Relaxed crystal structures

CsTbTe4 (P4/nbm), relaxed in r2SCAN:
{"group": "P4/nbm", "origin": 2, "cell": {"a": 6.9, "c": 9.536}, "sites": [["Cs", "2a", 0.25, 0.25, 0], ["Tb", "2b", 0.25, 0.25, 0.5], ["Te", "8m", 0.1062, 0.8938, 0.3083]]}
